Relaxed structures from a DFT study of the aqueous cleavage of the Si-Si bond of Si(OH)3-SiH2OH (a cluster model of silicon) by HF; 3 further explicit waters

They can include metastable forms and fragments. Learned potentials proposed many of the starting structures.

The reactants' complex (1 F, 13 H, 7 O and 2 Si atoms, singlet), relaxed in B3LYP-D4 in a continuum of water:
23
pbc="F F F"
O 0.122 -0.691 -1.959
Si -1.105 0.298 -1.526
O -1.825 0.876 -2.885
O -2.144 -0.67 -0.649
Si -0.429 2.181 -0.291
O 0.449 1.739 1.056
F -0.596 0.07 2.86
O 1.497 -1.86 0.058
O 2.824 0.334 0.873
O -0.799 -1.85 1.471
H 0.642 -1.17 -1.262
H -2.139 0.264 -3.57
H -2.979 -0.287 -0.336
H 0.488 3.029 -1.093
H -1.61 2.996 0.104
H 0.022 1.174 1.745
H -0.689 -0.803 2.262
H 2.067 -2.63 -0.089
H 2.087 -1.117 0.364
H 3.386 0.714 0.181
H 2.035 0.923 0.916
H 0.085 -1.97 1.031
H -1.389 -1.551 0.738

The products' complex (1 F, 13 H, 7 O and 2 Si atoms, singlet), relaxed in B3LYP-D4 in a continuum of water:
23
pbc="F F F"
O -0.673 0.747 -2.615
Si -2.021 0.914 -1.689
O -1.7 2.012 -0.557
O -2.616 -0.496 -1.178
Si 2.397 -1.238 1.838
O 1.187 -0.577 0.905
F -3.172 1.542 -2.623
O -0.725 1.226 1.767
O 1.796 0.63 -1.344
O -1.073 -2.062 0.286
H -0.677 0.103 -3.341
H 3.338 -0.186 2.295
H -2.043 -1.101 -0.618
H 1.726 -1.861 3
H 3.148 -2.261 1.07
H 1.439 -0.111 0.046
H 0.952 0.73 -1.84
H -0.289 1.947 2.247
H -1.331 1.735 0.335
H -1.502 -2.264 1.132
H 2.109 1.534 -1.188
H -0.006 0.59 1.544
H -0.264 -1.553 0.526

An intermediate (1 F, 13 H, 7 O and 2 Si atoms, singlet), relaxed in B3LYP-D4 in a continuum of water:
23
pbc="F F F"
O 2.685 -0.377 -1.745
Si 1.601 0.233 -0.612
O 0.514 -1.154 -0.883
O 1.871 -0.217 1.004
Si -0.023 1.835 -1.152
O -1.539 1.27 -1.653
F 2.636 1.664 -0.367
O -0.005 -1.091 2.746
O -3.198 0.107 0.159
O -1.387 -1.67 0.65
H 3.471 0.176 -1.856
H -0.608 -1.447 -0.038
H 2.477 0.388 1.459
H -0.365 2.691 0.015
H 0.493 2.744 -2.217
H -1.545 0.619 -2.373
H 0.974 -1.997 -1.027
H 0.329 -1.859 3.234
H 0.75 -0.784 2.177
H -2.675 0.637 -0.493
H -3.37 0.707 0.902
H -2.129 -0.98 0.513
H -0.957 -1.494 1.558

An intermediate (1 F, 13 H, 7 O and 2 Si atoms, singlet), relaxed in B3LYP-D4 in a continuum of water:
23
pbc="F F F"
O -1.442 -0.261 -1.262
Si -0.336 -1.082 -2.101
O 1.11 -0.373 -2.236
O -0.314 -2.561 -1.392
Si 2.12 0.52 0.715
O 0.727 -0.034 1.822
F -0.833 -1.289 -3.621
O -1.189 2.365 -0.762
O -1.241 1.632 1.894
O -0.215 -2.417 1.392
H -1.355 0.719 -1.136
H 1.551 -0.092 -1.358
H 0.256 -3.255 -1.759
H 3.234 0.109 1.662
H 2.02 1.963 1.172
H 0.357 -0.964 1.65
H 0.38 -3.097 1.745
H -0.336 2.732 -1.047
H -1.268 2.01 0.983
H -0.06 0.614 1.882
H -1.057 2.382 2.481
H -1.862 2.952 -1.144
H -0.246 -2.576 0.422

An intermediate (1 F, 13 H, 7 O and 2 Si atoms, singlet), relaxed in B3LYP-D4 in a continuum of water:
23
pbc="F F F"
O 1.794 1.012 1.786
Si 0.963 -0.422 1.565
O 1.81 -1.855 1.417
O 1.407 -0.163 -0.302
Si -1.354 -0.434 1.189
O -1.825 -0.497 -0.421
F 0.664 -0.631 3.254
O 0.854 2.181 -1.314
O 0.057 -1.917 -1.866
O -1.792 1.861 -1.832
H 1.794 1.318 2.705
H 1.799 -2.394 2.221
H 1.201 0.752 -0.686
H -1.994 0.8 1.72
H -1.966 -1.585 1.913
H -1.282 -1.072 -1.008
H 1.033 -0.835 -0.928
H 0.98 2.87 -0.643
H -0.122 2.166 -1.496
H 0.1 -1.807 -2.83
H 0.177 -2.867 -1.707
H -1.903 1.024 -1.32
H -2.393 2.496 -1.414
